Relaxed structures from a DFT study of a C dangling bond (backed by three Si) near the interface of SiO2 on the polar faces of 4H-SiC

They can include metastable forms and reference structures, such as a clean host or a free molecule. Learned potentials proposed many of the starting structures, and made any amorphous part.

A reaction's end (C91H9O63Si120, charge +1), relaxed in r2SCAN:
283
Lattice="11.0972 0 0 -0.4268 11.089 0 -0.8096 0.6209 25.9901" pbc="T T T"
C 4.053 4.622 0.499
C 4.922 1.621 0.642
C 3.162 7.609 0.619
C 10.841 0.099 0.75
C 1.878 2.367 0.75
C 0.971 5.285 0.733
C 6.15 6.846 0.694
C 8.266 9.016 0.695
C 2.31 10.545 0.749
C 7.944 1.014 0.759
C 10.001 3.052 0.76
C 7.023 3.871 0.774
C 9.17 6.036 0.815
C 0.173 8.273 0.789
C 5.295 9.8 0.776
Si 3.619 2.885 1.235
Si 2.756 5.841 1.175
Si 5.728 5.115 1.296
Si 7.841 7.308 1.344
Si 4.869 8.07 1.331
Si 1.889 8.803 1.339
Si 7.018 10.295 1.284
Si 1.456 0.646 1.376
Si 6.579 2.159 1.355
Si 0.608 3.562 1.385
Si 8.714 4.303 1.409
Si -0.234 6.572 1.43
Si 9.972 9.484 1.376
Si 4.026 11.028 1.36
Si 9.621 1.339 1.509
C 2.743 5.83 3.12
C 6.586 2.136 3.235
C 3.612 2.885 3.157
C 5.721 5.097 3.191
C 7.87 7.303 3.224
C 4.871 8.058 3.211
C 1.897 8.791 3.223
C 7.026 10.296 3.193
C 4.027 11.022 3.235
C 1.461 0.655 3.252
C 9.597 1.378 3.329
C 0.609 3.596 3.253
C 8.727 4.335 3.266
C -0.233 6.557 3.276
C 9.993 9.509 3.252
Si 5.301 3.374 3.846
Si 2.335 4.113 3.822
Si 4.442 6.329 3.826
Si 1.489 7.06 3.849
Si 6.584 8.555 3.839
Si 6.161 0.414 3.865
Si 3.179 1.165 3.857
Si 0.207 1.882 3.924
Si 8.287 2.617 3.899
Si 10.437 4.83 3.894
Si 7.429 5.581 3.857
Si 9.573 7.792 3.888
Si 3.599 9.293 3.865
Si 0.613 10.013 3.88
Si 8.719 10.735 3.902
C 5.306 3.37 5.742
C 2.336 4.115 5.729
C 7.436 5.585 5.743
C 4.447 6.332 5.726
C 1.486 7.063 5.742
C 6.585 8.553 5.734
C 6.163 0.406 5.753
C 3.178 1.162 5.756
C 0.195 1.888 5.792
C 8.29 2.62 5.772
C 10.437 4.839 5.766
C 9.579 7.797 5.766
C 3.601 9.293 5.756
C 0.616 10.02 5.77
C 8.719 10.745 5.777
Si 1.477 0.659 6.407
Si 9.574 1.385 6.393
Si 6.578 2.127 6.384
Si 3.606 2.883 6.389
Si 0.634 3.619 6.386
Si 8.722 4.351 6.378
Si 5.723 5.101 6.365
Si 2.756 5.835 6.384
Si -0.222 6.569 6.375
Si 7.859 7.317 6.368
Si 4.878 8.057 6.375
Si 1.901 8.788 6.392
Si 10.006 9.522 6.402
Si 7.009 10.267 6.399
Si 4.03 11.015 6.394
C 5.722 5.106 8.245
C -0.217 6.576 8.248
C 7.858 7.327 8.24
C 1.475 0.664 8.293
C 9.573 1.386 8.26
C 6.576 2.121 8.262
C 3.608 2.88 8.286
C 0.64 3.623 8.26
C 8.726 4.352 8.251
C 2.754 5.836 8.28
C 4.882 8.058 8.267
C 1.902 8.791 8.28
C 10.007 9.53 8.283
C 7.01 10.274 8.287
C 4.03 11.015 8.287
Si 6.988 3.853 8.845
Si 9.158 6.11 8.835
Si 7.87 0.913 8.922
Si 4.878 1.647 8.945
Si 1.905 2.396 8.93
Si 10.035 3.102 8.858
Si 4.029 4.604 8.923
Si 1.048 5.342 8.917
Si 6.16 6.827 8.896
Si 3.184 7.561 8.922
Si 0.194 8.296 8.908
Si 8.292 9.041 8.91
Si 5.304 9.779 8.927
Si 2.327 10.517 8.921
Si -0.668 11.261 8.915
C 10.047 3.094 10.717
C 6.981 3.847 10.695
C 9.158 6.118 10.683
C 7.874 0.921 10.83
C 1.904 2.407 10.835
C 4.034 4.608 10.829
C 1.048 5.342 10.826
C 6.163 6.828 10.792
C 3.189 7.566 10.827
C 0.19 8.293 10.797
C 8.292 9.043 10.804
C 5.306 9.782 10.83
C 2.324 10.522 10.809
C -0.671 11.272 10.805
C 4.876 1.648 10.872
Si 8.728 4.353 11.114
Si 1.469 0.673 11.419
Si 5.767 5.091 11.401
Si -0.262 6.56 11.41
Si 7.878 7.298 11.402
Si 1.893 8.797 11.429
Si 10.01 9.541 11.408
Si 7.017 10.277 11.449
Si 9.584 1.425 11.46
Si 6.602 2.163 11.459
Si 3.598 2.9 11.507
Si 0.601 3.621 11.466
Si 2.761 5.842 11.464
Si 4.898 8.059 11.473
Si 4.019 10.996 11.487
C 8.736 4.34 12.838
C 1.474 0.678 13.277
C 5.812 5.081 13.282
C -0.289 6.535 13.313
C 7.897 7.272 13.3
C 1.875 8.797 13.305
C 10.013 9.559 13.278
C 7.018 10.28 13.337
C 9.582 1.455 13.437
C 6.617 2.178 13.392
C 0.563 3.628 13.421
C 2.781 5.859 13.371
C 4.916 8.056 13.418
C 4.018 10.981 13.41
C 3.581 2.921 13.469
Si 7.633 5.439 13.813
Si 8.353 2.88 13.893
Si 10.192 4.794 13.866
Si 4.551 6.3 13.936
Si 1.418 7.073 13.91
Si 9.592 7.817 13.866
Si 0.615 10.046 13.9
Si 8.727 10.782 13.937
Si 6.168 0.429 13.972
Si 3.162 1.148 13.97
Si 0.223 1.876 14.002
Si 5.345 3.413 13.974
Si 6.659 8.53 13.979
Si 3.553 9.218 14.043
Si 2.247 4.195 14.052
C 8.716 4.407 15.162
H 1.258 7.146 15.358
O 9.533 7.958 15.5
O 0.671 10.216 15.548
O 6.068 0.439 15.591
O 2.961 1.033 15.604
O 5.507 3.625 15.61
O 4.788 6.167 15.569
O 6.985 8.578 15.615
O 8.732 10.538 15.572
O 0.426 1.664 15.666
O 2.006 4.478 15.674
O 3.32 8.949 15.663
Si 8.484 9.028 16.141
Si 1.534 0.552 16.227
H 8.697 4.45 16.247
Si 5.189 4.917 16.533
Si 6.226 0.762 17.148
H 10.409 1.745 17.088
Si 2.406 5.138 17.104
O 2.438 6.754 17.116
Si 3.073 8.252 17.12
O 7.452 1.802 17.328
O 3.888 4.581 17.437
O 4.892 1.484 17.742
O 6.286 5.284 17.663
O 8.754 9.006 17.712
O 1.656 0.434 17.832
O 4.537 8.188 17.792
O 6.073 10.427 17.888
O 10.026 1.556 17.959
O 2.088 9.114 18.081
O 1.503 4.577 18.332
Si 8.619 2.189 18.372
O 8.751 3.814 18.497
Si 5.571 9.077 18.639
O 8.971 6.543 18.721
Si 8.387 8.044 18.948
Si 1.485 10.346 18.941
O 6.776 8.078 19.047
Si 4.579 2.227 19.148
O 3.012 2.599 19.298
Si 5.895 5.053 19.258
O 5.501 3.499 19.441
Si 8.717 5.119 19.456
Si 1.902 3.7 19.642
H 4.855 5.954 19.742
O 0.067 10.054 19.659
O 8.185 1.524 19.791
O 4.848 9.548 19.994
O 7.252 5.242 20.137
O 0.541 2.978 20.185
O 2.509 10.693 20.172
O 5.001 1.164 20.284
O 9.009 8.684 20.289
O 9.825 4.907 20.622
Si 4.064 10.774 20.665
Si 10.087 9.761 20.818
O 2.427 4.655 20.877
Si -0.486 3.632 21.241
Si 8.668 1.23 21.291
O 9.299 11.088 21.338
O 1.054 6.724 21.736
O 9.47 2.601 21.768
O -0.249 9.06 22.075
O 7.359 0.985 22.231
Si 1.658 5.273 22.164
O 4.521 10.689 22.222
O 0.393 4.254 22.479
Si 0.208 7.676 22.729
H 8.898 4.092 23.057
Si 5.621 11.537 23.064
O 9.963 6.809 23.177
O 2.523 5.53 23.507
O 5.232 1.582 23.848
O 8.861 4.389 23.994
O 1.127 7.923 24.041
O 4.075 3.693 24.21
O 9.761 1.999 24.295
O 5.083 5.97 24.307
O 3.931 8.158 24.261
O 6.683 8.226 24.287
O 2.395 10.103 24.329
O 8.709 10.344 24.325
O 6.163 10.643 24.285
O 0.004 11.215 24.321
O 2.618 1.568 24.357
Si 9.645 5.94 24.471
Si 3.67 5.172 24.605
Si 4.064 2.2 24.75
Si 5.317 7.495 24.819
Si 2.441 8.549 24.764
Si 7.303 9.661 24.833
Si 1.504 11.302 24.899
Si 9.64 11.58 24.881
Si 8.796 3.007 25.106
O 7.439 2.081 25.33
O -0.081 5.662 25.271
O 8.465 6.588 25.335
H 0.996 2.997 25.644
H 6.243 4.484 25.67
H -0.65 8.86 25.683
H 4.46 10.435 25.673

A reaction's end (C91H9O63Si120, charge +1), relaxed in r2SCAN:
283
Lattice="11.0972 0 0 -0.4268 11.089 0 -0.8096 0.6209 25.9901" pbc="T T T"
C 4.05 4.628 0.501
C 4.92 1.625 0.638
C 3.165 7.621 0.619
C 7.952 1.048 0.728
C 1.881 2.376 0.745
C 0.966 5.298 0.712
C 6.151 6.87 0.702
C 8.272 9.023 0.693
C 2.309 10.554 0.744
C 10.845 0.108 0.752
C 10.008 3.046 0.768
C 9.181 6.075 0.79
C 0.178 8.288 0.791
C 5.297 9.814 0.769
C 7.006 3.895 1.044
Si 3.618 2.892 1.23
Si 2.743 5.855 1.164
Si 5.691 5.164 1.287
Si 7.848 7.324 1.347
Si 4.864 8.09 1.328
Si 1.89 8.815 1.333
Si 7.027 10.312 1.254
Si 1.454 0.655 1.368
Si 6.571 2.125 1.353
Si 0.606 3.576 1.369
Si 8.774 4.323 1.371
Si -0.224 6.588 1.424
Si 9.979 9.497 1.369
Si 4.021 11.031 1.353
Si 9.631 1.359 1.48
C 2.743 5.842 3.118
C 1.462 0.666 3.248
C 3.614 2.895 3.156
C 0.615 3.606 3.248
C 5.725 5.106 3.214
C 7.872 7.317 3.226
C 4.87 8.073 3.21
C 1.898 8.803 3.222
C 9.994 9.519 3.249
C 7.028 10.31 3.178
C 4.026 11.031 3.232
C 9.595 1.385 3.315
C 6.583 2.153 3.253
C 8.725 4.356 3.269
C -0.225 6.572 3.277
Si 2.335 4.123 3.817
Si 4.429 6.352 3.822
Si 1.491 7.074 3.847
Si 6.585 8.569 3.832
Si 6.158 0.408 3.859
Si 3.176 1.174 3.853
Si 0.205 1.891 3.913
Si 8.297 2.623 3.888
Si 5.294 3.381 3.851
Si 10.458 4.848 3.884
Si 7.434 5.602 3.858
Si 9.579 7.805 3.885
Si 3.596 9.305 3.863
Si 0.613 10.024 3.875
Si 8.721 10.747 3.891
C 6.164 0.416 5.749
C 5.305 3.379 5.745
C 2.337 4.123 5.727
C 7.437 5.595 5.745
C 4.45 6.34 5.726
C 1.488 7.072 5.741
C 6.586 8.565 5.729
C 3.178 1.171 5.753
C 0.195 1.895 5.785
C 8.292 2.631 5.766
C 10.436 4.848 5.762
C 9.58 7.807 5.764
C 3.602 9.302 5.754
C 0.617 10.028 5.767
C 8.72 10.754 5.771
Si 1.476 0.666 6.403
Si 9.577 1.392 6.386
Si 6.58 2.135 6.38
Si 3.603 2.89 6.39
Si 0.635 3.623 6.38
Si 8.724 4.36 6.374
Si 5.723 5.111 6.365
Si 2.754 5.841 6.383
Si -0.221 6.581 6.371
Si 7.862 7.33 6.365
Si 4.881 8.069 6.372
Si 1.902 8.797 6.39
Si 10.007 9.532 6.398
Si 7.014 10.276 6.395
Si 4.028 11.024 6.392
C 8.726 4.358 8.247
C 5.723 5.112 8.245
C -0.218 6.581 8.245
C 7.858 7.333 8.237
C 1.474 0.671 8.289
C 9.572 1.393 8.255
C 6.577 2.128 8.259
C 3.608 2.886 8.284
C 0.638 3.629 8.256
C 2.755 5.842 8.277
C 4.882 8.065 8.263
C 1.903 8.798 8.277
C 10.007 9.537 8.279
C 7.01 10.281 8.283
C 4.03 11.022 8.284
Si 6.989 3.859 8.842
Si 9.158 6.115 8.831
Si 7.871 0.918 8.92
Si 4.877 1.653 8.944
Si 1.905 2.401 8.929
Si 10.035 3.107 8.855
Si 4.028 4.609 8.923
Si 1.048 5.347 8.915
Si 6.16 6.833 8.894
Si 3.184 7.567 8.921
Si 0.194 8.303 8.906
Si 8.293 9.048 8.908
Si 5.304 9.785 8.926
Si 2.327 10.524 8.92
Si -0.667 11.267 8.913
C 10.046 3.098 10.715
C 6.981 3.851 10.692
C 9.158 6.121 10.68
C 7.874 0.924 10.828
C 1.903 2.412 10.832
C 4.033 4.612 10.826
C 1.047 5.345 10.822
C 6.162 6.832 10.788
C 3.189 7.57 10.824
C 0.189 8.297 10.793
C 8.292 9.047 10.8
C 5.305 9.786 10.827
C 2.323 10.526 10.805
C -0.672 11.277 10.801
C 4.876 1.653 10.869
Si 8.728 4.357 11.112
Si 1.468 0.677 11.419
Si 5.766 5.095 11.399
Si -0.261 6.564 11.408
Si 7.877 7.302 11.399
Si 1.892 8.801 11.429
Si 10.01 9.545 11.407
Si 7.016 10.281 11.45
Si 9.583 1.427 11.463
Si 6.601 2.165 11.46
Si 3.596 2.903 11.508
Si 0.6 3.624 11.466
Si 2.76 5.846 11.465
Si 4.897 8.063 11.473
Si 4.018 11 11.487
C 8.735 4.34 12.837
C 1.473 0.679 13.273
C 5.811 5.082 13.277
C -0.289 6.536 13.308
C 7.897 7.273 13.293
C 1.874 8.798 13.301
C 10.013 9.561 13.274
C 7.017 10.282 13.335
C 9.581 1.455 13.438
C 6.616 2.178 13.389
C 0.562 3.628 13.418
C 2.779 5.861 13.368
C 4.916 8.057 13.413
C 4.016 10.982 13.406
C 3.579 2.923 13.467
Si 7.63 5.441 13.81
Si 8.351 2.879 13.894
Si 10.193 4.795 13.865
Si 4.55 6.301 13.935
Si 1.417 7.075 13.91
Si 9.592 7.818 13.862
Si 0.615 10.048 13.899
Si 8.726 10.78 13.942
Si 6.165 0.429 13.975
Si 3.161 1.149 13.972
Si 0.223 1.876 14.005
Si 5.344 3.413 13.973
Si 6.659 8.529 13.977
Si 3.553 9.217 14.043
Si 2.244 4.197 14.056
C 8.715 4.409 15.157
H 1.255 7.148 15.357
O 9.535 7.952 15.491
O 0.671 10.217 15.544
O 6.053 0.437 15.589
O 2.959 1.031 15.602
O 5.508 3.623 15.603
O 4.79 6.163 15.562
O 6.987 8.569 15.609
O 8.732 10.527 15.573
O 0.431 1.664 15.665
O 1.993 4.48 15.672
O 3.326 8.941 15.658
Si 8.486 9.016 16.146
Si 1.534 0.55 16.235
H 8.693 4.451 16.243
Si 5.186 4.914 16.531
H 10.407 1.748 17.111
Si 2.4 5.131 17.111
O 2.442 6.747 17.104
Si 3.084 8.242 17.12
Si 6.228 0.742 17.153
O 7.45 1.786 17.316
O 3.882 4.568 17.421
O 6.283 5.283 17.652
O 8.762 8.97 17.712
O 4.89 1.436 17.766
O 4.551 8.171 17.782
O 1.232 11.51 17.834
O 6.1 10.396 17.86
O 10.015 1.518 17.965
O 2.1 9.108 18.072
O 1.504 4.575 18.339
Si 8.608 2.156 18.384
O 8.74 3.779 18.503
Si 5.59 9.059 18.63
O 8.975 6.489 18.693
Si 8.402 7.989 18.942
Si 1.487 10.328 18.943
O 6.789 8.057 19.045
Si 4.572 2.21 19.159
Si 5.898 5.037 19.25
O 3.009 2.6 19.291
O 5.512 3.477 19.407
Si 8.723 5.082 19.47
O 0.069 10.019 19.645
Si 1.895 3.697 19.66
H 4.845 5.925 19.731
O 8.154 1.471 19.782
O 4.86 9.553 19.97
O 7.248 5.239 20.122
O 0.543 2.989 20.21
O 2.511 10.668 20.175
O 4.977 1.164 20.318
O 9.053 8.591 20.282
O 9.815 4.869 20.638
Si 4.066 10.757 20.669
Si -1.001 9.702 20.81
O 2.446 4.651 20.884
Si 8.673 1.175 21.276
Si -0.507 3.604 21.294
O 9.261 10.996 21.307
O 9.529 2.481 21.738
O 1.069 6.708 21.752
O -0.22 9.042 22.073
O 7.361 0.918 22.216
Si 1.663 5.254 22.172
O 4.532 10.636 22.222
H 6.703 4.021 22.264
O 0.416 4.232 22.502
H 6.183 3.676 22.665
Si 0.2 7.648 22.74
Si 5.628 11.507 23.053
O 9.969 6.806 23.185
O 2.555 5.52 23.506
O 5.206 1.543 23.82
O 1.133 7.913 24.049
O 8.829 4.479 24.095
O 4.108 3.688 24.231
O 9.695 2.014 24.32
O 3.93 8.145 24.262
O 6.675 8.236 24.282
O 2.389 10.108 24.329
O 8.717 10.353 24.331
O 6.169 10.657 24.312
O -0.008 11.255 24.32
O 2.614 1.58 24.364
O 5.118 5.956 24.37
Si 9.601 5.888 24.45
Si 3.69 5.167 24.604
Si 4.073 2.187 24.735
Si 5.322 7.502 24.82
Si 2.437 8.55 24.754
Si 7.317 9.662 24.827
Si 1.493 11.312 24.888
Si 9.621 11.618 24.875
Si 8.758 3.138 25.025
O 7.356 2.234 25.329
O -0.09 5.661 25.275
O 8.57 6.783 25.345
H 0.995 3.009 25.639
H -0.651 8.861 25.685
H 4.452 10.442 25.666

A reaction's end (C91H9O63Si120, charge +1), relaxed in r2SCAN:
283
Lattice="11.0972 0 0 -0.4268 11.089 0 -0.8096 0.6209 25.9901" pbc="T T T"
C 4.059 4.628 0.484
C 4.932 1.634 0.64
C 3.168 7.617 0.607
C 10.851 0.105 0.737
C 1.886 2.378 0.731
C 10.009 3.047 0.75
C 0.968 5.3 0.703
C 6.156 6.857 0.679
C 8.274 9.023 0.675
C 2.321 10.558 0.727
C 7.938 1.03 0.764
C 7.029 3.886 0.763
C 9.183 6.068 0.79
C 0.182 8.286 0.777
C 5.299 9.809 0.756
Si 3.62 2.903 1.227
Si 2.751 5.849 1.156
Si 5.731 5.13 1.284
Si 7.849 7.315 1.338
Si 4.872 8.075 1.317
Si 1.895 8.812 1.323
Si 7.021 10.285 1.266
Si 1.464 0.656 1.359
Si 6.577 2.189 1.368
Si 0.613 3.581 1.366
Si 8.731 4.326 1.373
Si -0.226 6.584 1.419
Si 9.983 9.491 1.361
Si 4.03 11.034 1.35
Si 9.646 1.357 1.473
C 3.615 2.897 3.145
C 2.746 5.84 3.105
C 1.466 0.666 3.234
C 6.588 2.152 3.23
C 0.613 3.606 3.236
C 8.734 4.355 3.239
C 5.724 5.11 3.178
C 7.872 7.318 3.214
C 4.874 8.07 3.196
C 1.902 8.805 3.208
C 9.996 9.519 3.236
C 7.03 10.309 3.172
C 4.031 11.034 3.221
C 9.595 1.387 3.299
C -0.225 6.571 3.267
Si 3.18 1.177 3.844
Si 5.301 3.391 3.838
Si 2.336 4.126 3.809
Si 7.434 5.594 3.842
Si 4.443 6.34 3.812
Si 1.494 7.072 3.837
Si 6.586 8.564 3.827
Si 6.164 0.425 3.853
Si 0.208 1.893 3.903
Si 8.296 2.635 3.88
Si 10.443 4.845 3.877
Si 9.579 7.803 3.875
Si 3.602 9.303 3.852
Si 0.617 10.024 3.865
Si 8.724 10.747 3.883
C 6.166 0.417 5.738
C 3.18 1.173 5.741
C 5.308 3.382 5.73
C 2.338 4.126 5.716
C 7.439 5.596 5.728
C 4.449 6.344 5.712
C 1.489 7.075 5.729
C 6.586 8.566 5.72
C 3.603 9.305 5.742
C 0.196 1.897 5.772
C 8.294 2.633 5.753
C 10.439 4.851 5.751
C 9.581 7.809 5.752
C 0.618 10.03 5.755
C 8.72 10.757 5.759
Si 1.477 0.669 6.392
Si 9.575 1.397 6.377
Si 6.582 2.139 6.369
Si 3.607 2.894 6.377
Si 0.635 3.63 6.37
Si 8.725 4.363 6.364
Si 5.726 5.114 6.353
Si 2.758 5.846 6.372
Si -0.22 6.58 6.362
Si 7.862 7.329 6.354
Si 4.88 8.068 6.362
Si 1.903 8.799 6.379
Si 10.007 9.533 6.388
Si 7.012 10.279 6.386
Si 4.032 11.027 6.381
C 9.573 1.396 8.245
C 6.578 2.132 8.247
C 0.64 3.633 8.245
C 8.727 4.363 8.236
C 5.723 5.117 8.232
C -0.217 6.587 8.234
C 7.858 7.337 8.226
C 1.475 0.675 8.277
C 3.609 2.891 8.272
C 2.755 5.847 8.266
C 4.883 8.069 8.253
C 1.903 8.802 8.266
C 10.007 9.54 8.268
C 7.011 10.285 8.273
C 4.031 11.026 8.273
Si 10.035 3.112 8.844
Si 6.989 3.864 8.832
Si 9.158 6.12 8.822
Si 7.87 0.923 8.909
Si 4.878 1.657 8.932
Si 1.905 2.407 8.917
Si 4.029 4.614 8.91
Si 1.048 5.352 8.904
Si 6.16 6.837 8.883
Si 3.184 7.571 8.909
Si 0.194 8.306 8.895
Si 8.293 9.051 8.897
Si 5.305 9.789 8.915
Si 2.327 10.528 8.908
Si -0.668 11.271 8.901
C 10.046 3.103 10.703
C 6.98 3.856 10.681
C 9.157 6.127 10.669
C 7.873 0.93 10.817
C 1.903 2.417 10.82
C 4.033 4.617 10.815
C 1.046 5.351 10.811
C 6.162 6.838 10.779
C 3.188 7.576 10.813
C 0.189 8.303 10.784
C 8.291 9.053 10.79
C 5.305 9.791 10.817
C 2.323 10.532 10.794
C -0.673 11.282 10.791
C 4.876 1.658 10.858
Si 8.727 4.362 11.102
Si 1.468 0.683 11.405
Si 9.582 1.434 11.448
Si 6.601 2.171 11.448
Si 5.766 5.101 11.388
Si -0.262 6.57 11.397
Si 7.877 7.307 11.389
Si 1.892 8.807 11.418
Si 10.009 9.551 11.396
Si 7.016 10.287 11.438
Si 3.596 2.909 11.495
Si 0.599 3.63 11.452
Si 2.759 5.852 11.451
Si 4.897 8.068 11.461
Si 4.017 11.006 11.475
C 8.733 4.348 12.825
C 1.472 0.687 13.261
C 5.81 5.09 13.269
C -0.291 6.544 13.3
C 7.895 7.281 13.287
C 1.874 8.806 13.293
C 10.011 9.568 13.265
C 7.016 10.289 13.326
C 9.579 1.462 13.425
C 6.614 2.185 13.382
C 0.56 3.636 13.404
C 2.778 5.869 13.357
C 4.913 8.065 13.404
C 4.015 10.99 13.396
C 3.578 2.931 13.456
Si 7.631 5.448 13.801
Si 8.35 2.888 13.883
Si 10.19 4.803 13.853
Si 4.548 6.309 13.923
Si 1.416 7.083 13.898
Si 9.59 7.826 13.854
Si 0.613 10.056 13.886
Si 8.724 10.788 13.93
Si 6.163 0.436 13.963
Si 3.159 1.158 13.957
Si 0.22 1.885 13.986
Si 5.342 3.422 13.962
Si 2.242 4.205 14.039
Si 6.656 8.537 13.966
Si 3.552 9.226 14.034
C 8.714 4.416 15.151
H 1.257 7.157 15.346
O 9.529 7.963 15.487
O 0.666 10.228 15.533
O 6.05 0.437 15.582
O 2.954 1.043 15.59
O 0.421 1.677 15.648
O 5.504 3.635 15.595
O 4.782 6.176 15.555
O 6.978 8.581 15.601
O 8.728 10.537 15.564
O 1.987 4.493 15.657
O 3.332 8.956 15.656
Si 8.477 9.027 16.134
Si 1.525 0.566 16.212
H 8.695 4.458 16.236
Si 5.177 4.924 16.519
Si 6.205 0.771 17.139
H 10.394 1.769 17.073
Si 2.392 5.149 17.092
O 2.445 6.764 17.097
Si 3.068 8.266 17.115
O 7.432 1.809 17.303
O 3.87 4.576 17.41
O 4.869 1.489 17.732
O 6.264 5.3 17.652
O 8.736 8.988 17.706
O 1.64 0.446 17.815
O 4.513 8.222 17.829
O 10.007 1.558 17.935
O 6.053 10.442 17.892
O 2.058 9.122 18.052
O 1.486 4.603 18.32
Si 8.596 2.18 18.359
O 8.71 3.799 18.512
O 8.931 6.51 18.695
Si 5.563 9.102 18.666
Si 8.375 8.015 18.939
Si 1.456 10.35 18.915
Si 4.538 2.249 19.125
O 6.765 8.1 19.067
Si 5.865 5.07 19.246
O 2.97 2.61 19.267
O 5.463 3.517 19.42
Si 8.682 5.104 19.473
Si 1.864 3.717 19.634
O 0.042 10.055 19.629
H 4.818 5.972 19.717
O 8.155 1.472 19.756
O 4.867 9.594 20.039
O 7.21 5.255 20.133
O 2.484 10.691 20.149
O 0.505 3.017 20.182
O 4.954 1.198 20.279
O 9.041 8.608 20.278
O 9.78 4.897 20.639
Si 4.024 10.81 20.656
Si 10.086 9.718 20.8
O 2.424 4.654 20.868
Si 8.671 1.191 21.247
Si -0.534 3.63 21.273
O 9.245 11.008 21.314
O 9.505 2.502 21.726
O 1.057 6.715 21.733
O -0.211 9.063 22.055
O 7.34 0.959 22.189
Si 1.643 5.258 22.155
O 4.425 10.777 22.247
O 0.391 4.242 22.485
Si 0.203 7.667 22.723
Si 5.628 11.512 23.023
O 9.959 6.845 23.172
O 2.526 5.505 23.495
O 5.401 1.635 23.947
O 8.857 4.497 24.048
O 1.135 7.906 24.033
O 4.115 3.692 24.197
O 3.935 8.163 24.248
O 2.706 1.524 24.299
O 9.713 2.009 24.3
O 5.085 5.973 24.297
O 6.673 8.237 24.255
O 2.383 10.088 24.31
O 8.723 10.361 24.315
O 6.184 10.644 24.255
O 0.017 11.285 24.299
Si 9.602 5.931 24.438
Si 3.674 5.174 24.587
H 6.599 2.04 24.68
Si 2.438 8.536 24.749
Si 4.084 2.216 24.765
Si 5.32 7.499 24.803
Si 7.326 9.648 24.811
Si 1.518 11.302 24.876
Si 9.644 11.607 24.87
Si 8.889 3.196 25.005
O 7.405 2.197 25.302
O -0.099 5.671 25.261
O 8.541 6.776 25.33
H 1.004 3.015 25.624
H 6.238 4.513 25.659
H -0.647 8.857 25.672
H 4.455 10.431 25.654
